Relaxed structures: I4/mcm W5Si3(100) on P63/mmc NiSb(10-10)

2 cells of W5Si3(100) on 5 of NiSb(10-10), with [001] along [0001]; the film is strained by +3.6% and +2.0% in the plane and −1.6% along its normal. The learned potential PET-MAD placed the film on the substrate, for up to three pairs of terminations. DFT then relaxed up to 6 Å on each side of the interface, with the rest of the substrate held and the rest of the film rigid, and the same atoms of each slab alone.

The interface (40 Ni, 40 Sb, 36 Si and 60 W atoms), relaxed in r2SCAN+rVV10:
176
Lattice="0 5.1015 0 -19.5741 0 0 0 0 40.96" pbc="T T F"
Sb -15.658 1.274 6.68
Sb -11.743 1.274 6.68
Sb -7.829 1.274 6.68
Sb -3.914 1.274 6.68
Sb 0.001 1.274 6.68
Ni -17.618 0.03 7.841
Ni -13.703 0.03 7.841
Ni -9.788 0.03 7.841
Ni -5.873 0.03 7.841
Ni -1.959 0.03 7.841
Ni -17.616 2.518 7.839
Ni -13.702 2.518 7.839
Ni -9.787 2.518 7.839
Ni -5.872 2.518 7.839
Ni -1.957 2.518 7.839
Sb -15.66 3.825 8.764
Sb -11.745 3.825 8.764
Sb -7.83 3.825 8.764
Sb -3.916 3.825 8.764
Sb -0.001 3.825 8.764
Sb -17.617 1.275 10.04
Sb -13.702 1.275 10.04
Sb -9.787 1.275 10.04
Sb -5.872 1.275 10.04
Sb -1.958 1.275 10.04
Ni -15.659 2.559 11.114
Ni -11.744 2.559 11.114
Ni -7.829 2.559 11.114
Ni -3.914 2.559 11.114
Ni 0.001 2.559 11.114
Ni -15.66 5.094 11.113
Ni -11.745 5.094 11.113
Ni -7.83 5.094 11.113
Ni -3.915 5.094 11.113
Ni -0.001 5.094 11.113
Sb -17.617 3.826 12.234
Sb -13.702 3.826 12.234
Sb -9.787 3.826 12.234
Sb -5.872 3.826 12.234
Sb -1.957 3.826 12.234
Sb -15.659 1.275 13.364
Sb -11.745 1.275 13.364
Sb -7.83 1.275 13.364
Sb -3.915 1.275 13.364
Sb 0 1.275 13.364
Ni -5.869 0.049 14.44
Ni -1.922 5.079 14.389
Ni -17.627 0.03 14.548
Ni -13.732 2.527 14.482
Ni -1.952 2.546 14.49
Ni -17.599 2.563 14.47
Ni -5.836 2.592 14.483
Ni -9.871 5.042 14.495
Ni -9.759 2.473 14.632
Ni -13.691 5.075 14.553
Sb -7.814 3.942 15.508
Sb -3.914 3.915 15.549
Sb -19.554 3.843 15.589
Sb -11.762 3.669 15.735
Sb -15.671 3.828 15.652
Sb -1.655 1.09 16.622
Sb -13.826 1.265 16.829
Sb -17.705 1.375 16.848
Sb -5.698 1.406 16.771
Sb -9.907 1.001 16.944
Ni -7.89 2.372 17.347
Ni -3.713 0.253 17.724
Ni -7.6 5.098 17.703
Ni -15.929 0.031 17.85
Ni -0.081 2.687 17.798
Ni -15.709 2.626 17.893
Ni -11.79 2.294 18.012
Ni -11.918 4.823 17.988
Sb -2.575 3.292 18.366
Ni -19.515 0.328 18.793
Sb -17.669 3.654 19.223
Sb -14.098 4.256 19.275
Sb -8.156 3.483 19.434
Ni -4.352 1.914 19.497
Sb -5.293 4.52 19.526
W -2.236 0.546 20.17
W -11.902 0.744 20.187
W -10.758 3.224 20.184
W -0.687 3.063 20.277
Si -19.354 0.582 21.021
Si -9.611 0.632 21.043
Si -13.029 2.818 21.149
Si -3.212 3.023 21.102
W -13.938 0.473 21.971
W -4.209 0.506 21.956
W -18.305 3.038 21.988
W -8.595 3.035 22.027
Si -16.128 1.756 22.412
Si -6.374 1.799 22.45
Si -16.141 4.334 22.45
Si -6.391 4.326 22.528
W -1.462 4.346 22.647
W -1.493 1.782 22.688
W -11.302 4.333 22.656
W -11.243 1.792 22.777
W -18.318 0.526 23.317
W -8.542 0.527 23.314
W -14.012 3.045 23.384
W -4.197 3.053 23.381
Si -3.146 0.479 24.237
Si -19.388 3.083 24.242
Si -12.939 0.492 24.251
Si -9.617 3.163 24.273
W -15.477 0.509 24.718
W -5.679 0.523 24.735
W -16.846 3.043 24.723
W -7.059 3.039 24.756
W -0.723 0.505 25.233
W -2.218 3.063 25.249
W -10.508 0.49 25.254
W -12.036 3.058 25.261
Si -17.798 0.501 25.772
Si -8.009 0.51 25.773
Si -14.533 3.051 25.799
Si -4.729 3.056 25.796
W -13.448 0.505 26.659
W -3.661 0.505 26.659
W -18.874 3.067 26.663
W -9.087 3.067 26.663
W -16.163 1.783 27.361
Si -11.269 1.783 27.356
W -6.376 1.783 27.361
Si -1.482 1.783 27.356
W -16.155 4.336 27.357
Si -11.27 4.333 27.36
W -6.367 4.336 27.357
Si -1.483 4.333 27.36
W -18.876 0.512 28.053
W -9.089 0.512 28.053
W -13.449 3.055 28.058
W -3.662 3.055 28.058
Si -14.531 0.502 28.943
Si -4.744 0.502 28.943
Si -17.789 3.068 28.94
Si -8.002 3.068 28.94
W -12.039 0.509 29.455
W -2.252 0.509 29.455
W -10.494 3.059 29.455
W -0.707 3.059 29.455
W -16.845 0.508 30.027
W -7.058 0.508 30.027
W -15.478 3.059 30.03
W -5.691 3.059 30.03
Si -19.398 0.506 30.435
Si -9.611 0.506 30.435
Si -12.921 3.055 30.439
Si -3.134 3.055 30.439
W -13.994 0.51 31.383
W -4.207 0.51 31.383
W -18.33 3.061 31.39
W -8.543 3.061 31.39
W -11.259 1.783 32.009
W -1.472 1.783 32.009
W -11.263 4.331 32.009
W -1.476 4.331 32.009
Si -16.161 1.78 32.326
Si -6.374 1.78 32.326
Si -16.157 4.334 32.328
Si -6.37 4.334 32.328
W -18.411 0.503 32.696
W -8.624 0.503 32.696
W -13.907 3.054 32.702
W -4.12 3.054 32.702
Si -13.08 0.5 33.727
Si -3.293 0.5 33.727
Si -19.264 3.053 33.733
Si -9.477 3.053 33.733
W -10.648 0.518 34.331
W -0.861 0.518 34.331
W -11.908 3.066 34.338
W -2.121 3.066 34.338

The strained slab of I4/mcm W5Si3(100) alone (36 Si and 60 W atoms), relaxed in r2SCAN+rVV10:
96
Lattice="0 5.1015 0 -19.5741 0 0 0 0 28" pbc="T T F"
W -11.998 0.511 7.073
W -2.211 0.513 7.073
W -10.533 3.063 7.073
W -0.746 3.066 7.073
Si -19.313 0.514 7.535
Si -9.527 0.513 7.535
Si -13.005 3.059 7.535
Si -3.218 3.06 7.535
W -13.933 0.513 8.687
W -4.146 0.513 8.687
W -18.385 3.064 8.688
W -8.598 3.064 8.688
Si -16.16 1.788 9.031
Si -6.373 1.788 9.032
Si -16.159 4.339 9.03
Si -6.372 4.339 9.03
W -11.266 1.787 9.317
W -1.48 1.786 9.317
W -11.265 4.338 9.317
W -1.477 4.337 9.317
W -18.351 0.513 9.959
W -8.564 0.513 9.959
W -13.968 3.063 9.959
W -4.181 3.063 9.959
Si -12.922 0.509 10.911
Si -3.135 0.509 10.911
Si -19.396 3.062 10.913
Si -9.609 3.062 10.913
W -15.499 0.513 11.363
W -5.712 0.512 11.363
W -16.819 3.065 11.364
W -7.032 3.065 11.364
W -10.501 0.512 11.893
W -0.714 0.512 11.893
W -12.031 3.062 11.893
W -2.244 3.062 11.893
Si -17.797 0.51 12.413
Si -8.01 0.51 12.413
Si -14.521 3.054 12.413
Si -4.734 3.054 12.413
W -13.447 0.507 13.301
W -3.66 0.507 13.301
W -18.873 3.069 13.305
W -9.086 3.069 13.305
W -16.162 1.785 14.003
Si -11.268 1.785 13.998
W -6.375 1.785 14.003
Si -1.481 1.785 13.998
W -16.154 4.338 13.999
Si -11.269 4.336 14.002
W -6.367 4.338 13.999
Si -1.482 4.336 14.002
W -18.876 0.514 14.696
W -9.089 0.514 14.696
W -13.448 3.057 14.7
W -3.661 3.057 14.7
Si -14.531 0.504 15.585
Si -4.744 0.504 15.585
Si -17.788 3.071 15.582
Si -8.001 3.071 15.582
W -12.038 0.511 16.097
W -2.251 0.511 16.097
W -10.494 3.061 16.097
W -0.707 3.061 16.097
W -16.844 0.51 16.669
W -7.057 0.51 16.669
W -15.477 3.061 16.672
W -5.69 3.061 16.672
Si -19.397 0.509 17.077
Si -9.61 0.509 17.077
Si -12.92 3.057 17.081
Si -3.133 3.057 17.081
W -13.993 0.512 18.025
W -4.206 0.512 18.025
W -18.329 3.064 18.032
W -8.542 3.064 18.032
W -11.258 1.785 18.651
W -1.471 1.785 18.651
W -11.262 4.333 18.651
W -1.475 4.333 18.651
Si -16.16 1.782 18.968
Si -6.373 1.782 18.968
Si -16.157 4.336 18.97
Si -6.37 4.336 18.97
W -18.411 0.506 19.338
W -8.624 0.506 19.338
W -13.906 3.057 19.344
W -4.119 3.057 19.344
Si -13.079 0.502 20.369
Si -3.292 0.502 20.369
Si -19.263 3.055 20.375
Si -9.476 3.055 20.375
W -10.648 0.52 20.973
W -0.86 0.52 20.973
W -11.907 3.068 20.98
W -2.12 3.068 20.98
